Relaxed surfaces of USeO5 (P21/m)

Miller indices refer to the conventional cell with roughly a = 5.3 Å, b = 9.3 Å, c = 4.2 Å, beta = 93.5°. A slab's termination, or an adsorbate's site, needn't be the most stable one. Unless it was free, the lattice is the bulk crystal's, which may come from another functional.

A (100) slab (20 O, 4 Se and 4 U atoms), relaxed in r2SCAN+rVV10 with the first 12 atoms held:
28
Lattice="4.2314 0 0 0 9.284 0 0 0 24.1333" pbc="T T F"
O 1.779 5.609 10.171
O 1.779 8.317 10.171
O 3.795 6.963 10.58
O 3.922 0.892 10.959
O 3.922 3.75 10.959
Se 2.176 6.963 11.149
Se 1.181 2.321 12.984
O 3.666 5.534 13.174
O 3.666 8.392 13.174
O 3.793 2.321 13.554
O 1.578 0.967 13.962
O 1.578 3.675 13.962
Se 1.494 2.321 7.741
O 3.967 5.473 7.879
O 3.967 8.453 7.879
O 4.075 2.321 8.185
O 1.866 0.99 8.731
O 1.866 3.652 8.731
U 3.94 4.654 9.434
U 3.94 9.272 9.434
U 3.649 0.012 14.699
U 3.649 4.63 14.699
O 1.49 5.632 15.403
O 1.49 8.294 15.403
O 3.513 6.963 15.949
O 3.622 0.831 16.255
O 3.622 3.811 16.255
Se 1.863 6.963 16.393

A (101) slab (40 O, 8 Se and 8 U atoms), relaxed in r2SCAN+rVV10 with the first 20 atoms held:
56
Lattice="6.9477 0 0 0 9.284 0 0 0 27.3706" pbc="T T F"
O 0.471 6.963 11.44
Se 3.892 2.321 11.86
U 1.438 0 12.079
U 1.438 4.642 12.079
Se 5.932 6.963 12.299
O 2.405 2.321 12.718
O 2.61 5.534 13.062
O 2.61 8.392 13.062
O 6.417 5.609 13.237
O 6.417 8.317 13.237
O 0.653 0.967 14.134
O 0.653 3.675 14.134
O 4.459 0.892 14.309
O 4.459 3.75 14.309
O 4.664 6.963 14.652
Se 1.137 2.321 15.072
U 5.631 0 15.291
U 5.631 4.642 15.291
Se 3.178 6.963 15.511
O 6.598 2.321 15.93
O 5.864 0.943 7.508
O 5.864 3.699 7.508
O 2.912 0.799 7.889
O 2.912 3.843 7.889
O 3.356 6.963 8.187
Se 6.438 2.321 8.325
U 4.18 0.063 8.865
U 4.18 4.579 8.865
Se 1.86 6.963 9.047
O 5.1 2.321 9.457
O 5.409 5.452 9.798
O 5.409 8.474 9.798
O 2.269 5.633 10.027
O 2.269 8.293 10.027
O 3.407 0.967 10.922
O 3.407 3.675 10.922
O 0.284 0.899 11.095
O 0.284 3.743 11.095
O 6.786 5.541 16.276
O 6.786 8.385 16.276
O 3.663 5.609 16.449
O 3.663 8.317 16.449
O 4.801 0.991 17.343
O 4.801 3.651 17.343
O 1.661 0.81 17.573
O 1.661 3.832 17.573
O 1.97 6.963 17.913
Se 5.21 2.321 18.323
U 2.889 4.705 18.506
U 2.889 9.221 18.506
Se 0.631 6.963 19.045
O 3.714 2.321 19.184
O 4.158 5.441 19.482
O 4.158 8.485 19.482
O 1.205 5.585 19.862
O 1.205 8.341 19.862

A (10-1) slab (40 O, 8 Se and 8 U atoms), relaxed in r2SCAN+rVV10 with the first 18 atoms held:
56
Lattice="6.583 0 0 0 9.284 0 0 0 28.0202" pbc="T T F"
O 5.9 2.321 11.511
U 5.065 0 12.315
U 5.065 4.642 12.315
O 4.23 6.963 13.119
O 3.85 0.892 13.244
O 3.85 3.75 13.244
Se 1.337 2.321 13.263
O 0.315 0.967 13.53
O 0.315 3.675 13.53
O 5.764 5.609 14.49
O 5.764 8.317 14.49
O 2.229 5.534 14.776
Se 4.743 6.963 14.757
O 2.229 8.392 14.776
O 1.849 2.321 14.901
U 1.014 0 15.705
U 1.014 4.642 15.705
O 0.18 6.963 16.509
O 0.695 5.624 7.744
O 0.695 8.302 7.744
O 3.69 5.086 7.751
O 3.69 8.84 7.751
O 2.699 2.321 8.211
Se 0.129 6.963 8.529
U 2.501 0.282 8.843
U 2.501 4.36 8.843
O 1.721 6.963 9.652
Se 5.444 2.321 9.873
O 1.249 0.843 9.989
O 1.249 3.799 9.989
O 4.402 0.985 10.114
O 4.402 3.657 10.114
O 3.264 5.629 11.032
O 3.264 8.297 11.032
O 6.27 5.57 11.41
Se 2.274 6.963 11.357
O 6.27 8.356 11.41
O 6.393 0.928 16.61
O 6.393 3.714 16.61
Se 3.805 2.321 16.663
O 2.816 0.987 16.988
O 2.816 3.655 16.988
O 1.678 5.627 17.906
O 1.678 8.299 17.906
O 4.831 5.485 18.031
O 4.831 8.441 18.031
Se 0.635 6.963 18.147
O 4.358 2.321 18.368
U 3.578 4.924 19.177
U 3.578 9.002 19.177
Se 5.951 2.321 19.491
O 3.38 6.963 19.809
O 2.389 0.444 20.269
O 5.385 0.982 20.276
O 5.385 3.66 20.276
O 2.389 4.198 20.269

A (100) slab (30 O, 6 Se and 6 U atoms), relaxed in r2SCAN+rVV10 with the first 16 atoms held:
42
Lattice="4.2314 0 0 0 9.284 0 0 0 29.4071" pbc="T T F"
Se 2.176 6.963 11.149
Se 1.181 2.321 12.984
O 3.666 5.534 13.174
O 3.666 8.392 13.174
O 3.793 2.321 13.554
O 1.578 0.967 13.962
O 1.578 3.675 13.962
U 3.648 0 14.704
U 3.648 4.642 14.704
O 1.488 5.609 15.445
O 1.488 8.317 15.445
O 3.504 6.963 15.853
O 3.631 0.892 16.233
O 3.631 3.75 16.233
Se 1.885 6.963 16.423
Se 0.889 2.321 18.258
Se 1.496 2.321 7.738
O 3.968 5.475 7.865
O 3.968 8.451 7.865
O 4.076 2.321 8.182
O 1.867 0.989 8.727
O 1.867 3.653 8.727
U 3.941 4.662 9.423
U 3.941 9.264 9.423
O 1.779 5.614 10.169
O 1.779 8.312 10.169
O 3.796 6.963 10.576
O 3.924 0.873 10.953
O 3.924 3.769 10.953
O 3.373 5.515 18.455
O 3.373 8.411 18.455
O 3.501 2.321 18.832
O 1.286 0.972 19.238
O 1.286 3.67 19.238
U 3.356 0.02 19.984
U 3.356 4.622 19.984
O 1.198 5.631 20.68
O 1.198 8.295 20.68
O 3.221 6.963 21.225
O 3.329 0.833 21.543
O 3.329 3.809 21.543
Se 1.57 6.963 21.669
